Relaxed surfaces of Fe2GeO4 (Fd-3m)

Miller indices refer to the conventional cell with roughly a = 8.4 Å. A slab's termination, or an adsorbate's site, needn't be the most stable one. Unless it was free, the lattice is the bulk crystal's, which may come from another functional.

A (100) slab with O added as an adsorbate (16 Fe, 8 Ge and 33 O atoms), relaxed in r2SCAN+U with the first 15 atoms held:
57
Lattice="0.0124 8.4116 0 -8.4257 0 0 0 0 22.6087" pbc="T T F"
Ge -5.271 1.051 5.719
O -4.305 0.092 6.887
Fe -2.13 0.116 6.931
Fe -8.413 1.991 6.931
O -6.237 2.013 6.884
Fe -6.204 4.189 6.932
Fe -4.326 6.329 6.934
O -2.136 2.116 6.986
O -4.201 4.183 6.986
O -6.328 6.339 6.986
O -8.397 8.401 6.987
O -8.161 3.945 7.074
O -2.369 6.573 7.075
Ge -3.129 3.189 7.948
Ge -7.402 7.33 7.949
Fe -6.307 2.093 8.948
Fe -8.366 4.189 8.905
O -2.001 4.275 8.91
Fe -2.215 6.328 8.924
Fe -4.247 8.385 8.933
O -0.069 6.253 8.955
O -6.402 8.389 9.04
O -0.023 2.12 9.095
O -4.139 2.151 9.055
O -2.087 8.407 9.095
O -6.321 4.201 9.157
O -4.244 6.259 9.184
Ge -1.055 1.056 10.022
Ge -5.309 5.183 10.252
O -3.924 4.179 10.836
O -6.367 6.474 10.907
O -0.008 0.025 11.027
O -2.109 2.084 11.016
O -4.244 0.104 11.132
Fe -4.269 2.204 11.121
O -8.405 4.145 11.064
Fe -1.973 4.264 11.132
Fe -0.016 6.298 11.115
O -2.13 6.447 11.054
Fe -6.308 0.005 11.168
O -6.287 2.011 11.179
O -5.919 4.382 12.099
Ge -3.146 7.456 12.154
Ge -7.359 3.289 12.313
O -0.042 1.955 12.988
Fe -2.026 2.173 13.002
O -3.921 2.425 12.993
Fe -3.989 4.424 13.035
O -6.59 8.105 13.045
Fe -0.042 8.393 13.036
O -2.101 0.15 13.075
Fe -6.468 6.073 13.136
O -4.15 6.379 13.074
O -0.248 6.476 13.202
O -1.882 4.107 13.303
O -7.546 4.262 13.871
Ge -0.701 5.083 14.446

A (100) slab with O2H added as an adsorbate (16 Fe, 8 Ge, 1 H and 34 O atoms, net moment 1 μB), relaxed in r2SCAN+U with the first 15 atoms held:
59
Lattice="0.0124 8.4116 0 -8.4257 0 0 0 0 22.6087" pbc="T T F"
Ge -5.271 1.051 5.719
O -4.305 0.092 6.887
Fe -2.13 0.116 6.931
Fe -8.413 1.991 6.931
O -6.237 2.013 6.884
Fe -6.204 4.189 6.932
Fe -4.326 6.329 6.934
O -2.136 2.116 6.986
O -4.201 4.183 6.986
O -6.328 6.339 6.986
O -8.397 8.401 6.987
O -8.161 3.945 7.074
O -2.369 6.573 7.075
Ge -3.129 3.189 7.948
Ge -7.402 7.33 7.949
Fe -4.253 0.019 8.937
Fe -6.306 2.076 8.936
Fe -8.374 4.166 8.921
Fe -2.142 6.356 8.92
O -2.052 4.265 8.978
O -0.056 6.25 8.976
O -0.027 2.106 9.093
O -4.144 2.198 9.08
O -6.308 4.22 9.118
O -4.206 6.282 9.12
O -6.39 8.334 9.067
O -2.095 8.41 9.093
Ge -1.063 1.048 10.054
Ge -5.276 5.27 10.097
O -0.006 0.015 11.017
O -2.129 2.085 11.01
O -8.365 4.124 11.006
O -6.326 6.323 11.035
O -2.154 6.393 11.02
O -4.28 0.071 11.126
O -6.268 2.025 11.107
O -4.229 4.225 11.102
Fe -2.069 4.225 11.147
Fe -4.179 2.141 11.171
Fe -0.012 6.281 11.194
Fe -6.367 8.348 11.207
Ge -7.364 3.103 12.118
Ge -3.168 7.398 12.128
O -3.976 2.447 13.021
O -6.368 4.19 13.03
O -4.18 6.302 13.034
O -0.011 2.127 13.099
O -6.585 8.158 13.055
O -2.133 8.41 13.109
Fe -2.015 2.149 13.181
Fe -4.232 4.348 13.158
O -2.013 4.305 13.171
O -0.092 6.233 13.238
Fe -0.121 8.392 13.188
Fe -6.301 6.215 13.32
Ge -1.035 5.207 14.379
O -4.318 4.45 14.991
O -5.495 5.197 15.335
H -6.144 4.478 15.404

A (100) slab with O2H added as an adsorbate (16 Fe, 8 Ge, 1 H and 34 O atoms, net moment 1 μB), relaxed in r2SCAN+U with the first 15 atoms held:
59
Lattice="0.0124 8.4116 0 -8.4257 0 0 0 0 22.6087" pbc="T T F"
Ge -5.271 1.051 5.719
O -4.305 0.092 6.887
Fe -2.13 0.116 6.931
Fe -8.413 1.991 6.931
O -6.237 2.013 6.884
Fe -6.204 4.189 6.932
Fe -4.326 6.329 6.934
O -2.136 2.116 6.986
O -4.201 4.183 6.986
O -6.328 6.339 6.986
O -8.397 8.401 6.987
O -8.161 3.945 7.074
O -2.369 6.573 7.075
Ge -3.129 3.189 7.948
Ge -7.402 7.33 7.949
Fe -4.25 0.017 8.937
Fe -6.303 2.077 8.934
Fe -8.376 4.169 8.922
Fe -2.145 6.354 8.92
O -2.045 4.265 8.97
O -0.057 6.25 8.978
O -0.021 2.112 9.095
O -4.141 2.186 9.071
O -6.318 4.219 9.117
O -4.205 6.284 9.119
O -6.393 8.337 9.068
O -2.09 8.411 9.098
Ge -1.06 1.055 10.053
Ge -5.269 5.26 10.097
O -0.006 0.021 11.02
O -2.117 2.106 11.009
O -8.364 4.127 11.04
O -6.326 6.321 11.026
O -2.152 6.378 11.024
O -4.276 0.072 11.115
O -6.265 2.028 11.115
O -4.226 4.2 11.066
Fe -4.182 2.156 11.168
Fe -2.08 4.24 11.151
Fe -0.006 6.283 11.189
Fe -6.361 8.341 11.201
Ge -7.336 3.114 12.133
Ge -3.18 7.39 12.125
O -3.955 2.378 13.031
O -6.278 4.195 13.01
O -4.194 6.292 13.007
O -8.421 2.162 13.127
O -6.602 8.164 13.052
O -2.119 8.39 13.099
Fe -1.994 2.125 13.167
O -2.144 4.32 13.235
O -0.104 6.184 13.238
Fe -0.122 8.387 13.182
Fe -4.243 4.278 13.328
Fe -6.3 6.232 13.35
Ge -1.097 5.242 14.399
O -4.519 4.585 15.201
O -5.618 5.528 15.353
H -6.26 4.969 15.812

A (100) slab with O2H added as an adsorbate (16 Fe, 8 Ge, 1 H and 34 O atoms, net moment 1 μB), relaxed in r2SCAN+U with the first 15 atoms held:
59
Lattice="0.0124 8.4116 0 -8.4257 0 0 0 0 22.6087" pbc="T T F"
Ge -5.271 1.051 5.719
O -4.305 0.092 6.887
Fe -2.13 0.116 6.931
Fe -8.413 1.991 6.931
O -6.237 2.013 6.884
Fe -6.204 4.189 6.932
Fe -4.326 6.329 6.934
O -2.136 2.116 6.986
O -4.201 4.183 6.986
O -6.328 6.339 6.986
O -8.397 8.401 6.987
O -8.161 3.945 7.074
O -2.369 6.573 7.075
Ge -3.129 3.189 7.948
Ge -7.402 7.33 7.949
Fe -4.254 0.014 8.933
Fe -6.31 2.072 8.935
Fe -8.379 4.168 8.921
Fe -2.141 6.354 8.92
O -2.046 4.266 8.969
O -0.057 6.25 8.978
O -0.026 2.112 9.097
O -4.142 2.189 9.075
O -6.316 4.216 9.116
O -4.202 6.282 9.118
O -6.391 8.337 9.063
O -2.094 8.41 9.101
Ge -1.062 1.054 10.057
Ge -5.281 5.271 10.09
O -0.011 0.016 11.02
O -2.123 2.111 11.008
O -8.366 4.127 11.037
O -6.323 6.327 11.021
O -2.15 6.375 11.035
O -4.272 0.068 11.119
O -6.265 2.022 11.107
O -4.225 4.214 11.068
Fe -4.187 2.139 11.154
Fe -2.068 4.244 11.155
Fe -8.413 6.28 11.198
Fe -6.36 8.323 11.211
Ge -7.337 3.112 12.13
Ge -3.173 7.397 12.133
O -3.97 2.404 13.019
O -6.271 4.194 12.979
O -4.181 6.305 13.04
O -0.01 2.167 13.113
O -6.608 8.181 13.051
O -2.122 8.407 13.108
Fe -2.001 2.156 13.169
Fe -4.308 4.303 13.199
O -0.107 6.192 13.246
Fe -0.12 8.406 13.186
O -2.185 4.339 13.257
Fe -6.322 6.284 13.586
Ge -1.2 5.375 14.396
O -4.74 4.66 15.223
O -5.887 5.579 15.362
H -4.058 5.159 15.694

A (100) slab with O2H added as an adsorbate (16 Fe, 8 Ge, 1 H and 34 O atoms, net moment 1 μB), relaxed in r2SCAN+U with the first 15 atoms held:
59
Lattice="0.0124 8.4116 0 -8.4257 0 0 0 0 22.6087" pbc="T T F"
Ge -5.271 1.051 5.719
O -4.305 0.092 6.887
Fe -2.13 0.116 6.931
Fe -8.413 1.991 6.931
O -6.237 2.013 6.884
Fe -6.204 4.189 6.932
Fe -4.326 6.329 6.934
O -2.136 2.116 6.986
O -4.201 4.183 6.986
O -6.328 6.339 6.986
O -8.397 8.401 6.987
O -8.161 3.945 7.074
O -2.369 6.573 7.075
Ge -3.129 3.189 7.948
Ge -7.402 7.33 7.949
Fe -4.239 0.028 8.937
Fe -6.291 2.087 8.932
Fe -8.392 4.16 8.918
Fe -2.165 6.347 8.926
O -2.05 4.27 8.982
O -0.062 6.255 8.977
O -0.017 2.107 9.089
O -4.134 2.181 9.069
O -6.325 4.234 9.11
O -4.218 6.3 9.11
O -6.386 8.328 9.071
O -2.087 8.404 9.1
Ge -1.061 1.057 10.052
Ge -5.266 5.259 10.085
O -8.421 0.022 11.005
O -2.105 2.094 11.024
O -8.36 4.129 11.013
O -4.207 4.202 11.023
O -4.282 0.072 11.127
O -6.251 2.034 11.099
O -6.298 6.308 11.074
Fe -0.028 6.299 11.131
O -2.202 6.387 11.057
Fe -4.153 2.16 11.197
Fe -2.069 4.243 11.238
Fe -6.353 8.356 11.166
Ge -7.336 3.119 12.103
Ge -3.206 7.409 12.167
O -3.913 2.382 13.045
O -6.305 4.192 13.027
O -6.551 8.16 13.031
O -8.376 2.134 13.111
O -8.406 6.242 13.142
O -4.269 6.338 13.092
O -2.114 8.386 13.118
Fe -1.955 2.167 13.203
Fe -4.133 4.33 13.207
Fe -0.104 8.407 13.168
O -1.949 4.33 13.293
Fe -6.338 6.257 13.338
Ge -1.099 5.524 14.439
H -7.081 4.1 14.63
O -6.567 5.827 15.192
O -7.473 4.703 15.308

A (100) slab with O2H added as an adsorbate (16 Fe, 8 Ge, 1 H and 34 O atoms, net moment 1 μB), relaxed in r2SCAN+U with the first 15 atoms held:
59
Lattice="0.0124 8.4116 0 -8.4257 0 0 0 0 22.6087" pbc="T T F"
Ge -5.271 1.051 5.719
O -4.305 0.092 6.887
Fe -2.13 0.116 6.931
Fe -8.413 1.991 6.931
O -6.237 2.013 6.884
Fe -6.204 4.189 6.932
Fe -4.326 6.329 6.934
O -2.136 2.116 6.986
O -4.201 4.183 6.986
O -6.328 6.339 6.986
O -8.397 8.401 6.987
O -8.161 3.945 7.074
O -2.369 6.573 7.075
Ge -3.129 3.189 7.948
Ge -7.402 7.33 7.949
Fe -6.295 2.089 8.947
Fe -8.39 4.156 8.919
Fe -2.159 6.348 8.92
Fe -4.241 0.029 8.952
O -2.043 4.271 8.962
O -0.063 6.25 8.973
O -0.012 2.104 9.081
O -4.139 2.182 9.051
O -6.32 4.24 9.126
O -4.221 6.298 9.105
O -6.39 8.321 9.083
O -2.086 8.403 9.124
Ge -1.043 1.057 10.066
Ge -5.287 5.294 10.093
O -8.357 4.134 11.046
O 0.009 8.408 11.024
O -6.349 2.009 11.113
Fe -4.167 2.086 11.143
O -2.021 2.128 11.052
O -4.213 4.284 11.076
O -6.329 6.31 11.104
O -2.197 6.318 11.07
Fe -0.037 6.287 11.134
O -4.293 8.355 11.142
Fe -2.064 4.202 11.164
Fe -6.346 8.37 11.194
Ge -7.351 3.104 12.132
Ge -3.22 7.342 12.175
O -6.249 4.175 13.035
O -3.938 2.42 13.126
Fe -4.182 4.258 13.056
O -4.29 6.264 13.122
O -6.592 8.16 13.071
O -2.143 8.339 13.13
Fe -0.154 0 13.18
O -8.406 2.18 13.191
Fe -1.99 2.174 13.211
O -0.012 6.2 13.161
O -2.133 4.383 13.313
Fe -6.379 6.273 13.375
Ge -1.169 5.53 14.447
H -7.083 4.068 14.687
O -6.57 5.805 15.216
O -7.479 4.688 15.337

A (100) slab with O2H added as an adsorbate (16 Fe, 8 Ge, 1 H and 34 O atoms, net moment 1 μB), relaxed in r2SCAN+U with the first 15 atoms held:
59
Lattice="0.0124 8.4116 0 -8.4257 0 0 0 0 22.6087" pbc="T T F"
Ge -5.271 1.051 5.719
O -4.305 0.092 6.887
Fe -2.13 0.116 6.931
Fe -8.413 1.991 6.931
O -6.237 2.013 6.884
Fe -6.204 4.189 6.932
Fe -4.326 6.329 6.934
O -2.136 2.116 6.986
O -4.201 4.183 6.986
O -6.328 6.339 6.986
O -8.397 8.401 6.987
O -8.161 3.945 7.074
O -2.369 6.573 7.075
Ge -3.129 3.189 7.948
Ge -7.402 7.33 7.949
Fe -4.241 0.03 8.935
Fe -6.294 2.084 8.933
Fe -8.39 4.164 8.917
Fe -2.158 6.354 8.924
O -2.048 4.269 8.978
O -0.055 6.254 8.982
O -2.097 0.001 9.094
O -0.015 2.111 9.09
O -4.14 2.182 9.065
O -6.328 4.235 9.108
O -4.222 6.301 9.107
O -6.39 8.323 9.079
Ge -1.058 1.059 10.051
Ge -5.263 5.256 10.078
O -8.419 0.027 11.009
O -2.11 2.095 11.017
O -8.362 4.129 11.018
O -4.215 4.194 11.013
O -2.182 6.394 11.015
O -4.288 0.074 11.114
O -6.264 2.031 11.116
O -6.294 6.299 11.087
Fe -4.16 2.156 11.195
Fe -2.081 4.24 11.203
Fe -0.035 6.297 11.153
Fe -6.359 8.366 11.178
Ge -7.356 3.115 12.116
Ge -3.187 7.411 12.136
O -3.944 2.378 13.041
O -6.328 4.189 13.047
O -6.581 8.091 13.034
O -2.129 -0.001 13.092
O -8.388 2.124 13.121
O -4.174 6.319 13.065
Fe -1.979 2.147 13.193
Fe -4.16 4.334 13.196
Fe -6.358 6.191 13.19
O -0.124 6.255 13.163
Fe -0.114 8.395 13.177
O -1.987 4.292 13.251
Ge -1.225 5.503 14.39
H -6.945 4.184 14.891
O -6.272 5.911 15.038
O -7.221 4.955 15.434

A (100) slab with O2H added as an adsorbate (16 Fe, 8 Ge, 1 H and 34 O atoms, net moment 1 μB), relaxed in r2SCAN+U with the first 15 atoms held:
59
Lattice="0.0124 8.4116 0 -8.4257 0 0 0 0 22.6087" pbc="T T F"
Ge -5.271 1.051 5.719
O -4.305 0.092 6.887
Fe -2.13 0.116 6.931
Fe -8.413 1.991 6.931
O -6.237 2.013 6.884
Fe -6.204 4.189 6.932
Fe -4.326 6.329 6.934
O -2.136 2.116 6.986
O -4.201 4.183 6.986
O -6.328 6.339 6.986
O -8.397 8.401 6.987
O -8.161 3.945 7.074
O -2.369 6.573 7.075
Ge -3.129 3.189 7.948
Ge -7.402 7.33 7.949
Fe -4.239 0.029 8.935
Fe -6.292 2.09 8.935
Fe -8.385 4.165 8.919
Fe -2.153 6.35 8.922
O -2.048 4.268 8.977
O -0.059 6.253 8.971
O -0.014 2.108 9.097
O -4.138 2.183 9.067
O -6.325 4.235 9.119
O -4.212 6.298 9.119
O -6.389 8.333 9.072
O -2.083 8.406 9.096
Ge -1.057 1.052 10.053
Ge -5.262 5.258 10.097
O -8.425 0.001 11.008
O -2.111 2.087 11.018
O -8.379 4.14 11.023
O -4.206 4.198 11.029
O -2.166 6.391 11.039
O -4.277 0.08 11.114
O -6.265 2.035 11.115
O -6.304 6.318 11.067
Fe -4.17 2.178 11.2
Fe -2.1 4.235 11.188
Fe -0.024 6.278 11.153
Fe -6.347 8.362 11.168
Ge -7.35 3.128 12.123
Ge -3.193 7.404 12.132
O -6.34 4.228 13.007
O -4.252 6.327 13.012
O -6.575 8.141 13.031
O -8.411 2.127 13.096
O -3.928 2.353 13.051
O -2.108 8.358 13.124
Fe -1.982 2.131 13.18
O -1.998 4.333 13.236
O -8.385 6.199 13.238
Fe -0.111 8.392 13.166
Fe -4.231 4.286 13.349
Fe -6.286 6.241 13.329
Ge -0.99 5.254 14.4
O -6.01 5.933 15.202
O -4.901 5 15.352
H -4.26 5.572 15.794

A (100) slab (16 Fe, 8 Ge and 32 O atoms), relaxed in r2SCAN+U with the first 15 atoms held:
56
Lattice="0.0124 8.4116 0 -8.4257 0 0 0 0 22.6087" pbc="T T F"
Ge -5.271 1.051 5.719
O -4.305 0.092 6.887
Fe -2.13 0.116 6.931
Fe -8.413 1.991 6.931
O -6.237 2.013 6.884
Fe -6.204 4.189 6.932
Fe -4.326 6.329 6.934
O -2.136 2.116 6.986
O -4.201 4.183 6.986
O -6.328 6.339 6.986
O -8.397 8.401 6.987
O -8.161 3.945 7.074
O -2.369 6.573 7.075
Ge -3.129 3.189 7.948
Ge -7.402 7.33 7.949
Fe -4.243 0.026 8.94
Fe -6.3 2.08 8.939
Fe -8.381 4.163 8.922
Fe -2.148 6.356 8.922
O -2.047 4.267 8.979
O -0.057 6.251 8.981
O -0.018 2.11 9.097
O -4.141 2.182 9.068
O -6.325 4.222 9.096
O -4.205 6.297 9.098
O -6.39 8.337 9.071
O -2.087 8.408 9.097
Ge -1.058 1.053 10.055
Ge -5.267 5.26 10.056
O -0.001 0.014 11.014
O -2.116 2.092 11.012
O -8.351 4.133 11.042
O -4.228 4.202 11.016
O -6.303 6.315 11.018
O -2.18 6.387 11.044
O -4.279 0.06 11.133
O -6.264 2.047 11.131
Fe -4.171 2.151 11.189
Fe -2.083 4.23 11.171
Fe -0.025 6.286 11.175
Fe -6.358 8.369 11.192
Ge -7.342 3.124 12.165
Ge -3.188 7.395 12.166
O -3.95 2.369 13.038
O -6.58 8.151 13.04
O -8.42 2.129 13.124
O -6.344 4.194 13.128
O -4.187 6.325 13.128
O -2.111 8.39 13.124
Fe -1.996 2.125 13.179
Fe -4.196 4.323 13.18
O -2.02 4.301 13.222
Fe -6.336 6.198 13.181
O -0.083 6.218 13.23
Fe -0.109 8.395 13.179
Ge -1.057 5.259 14.394
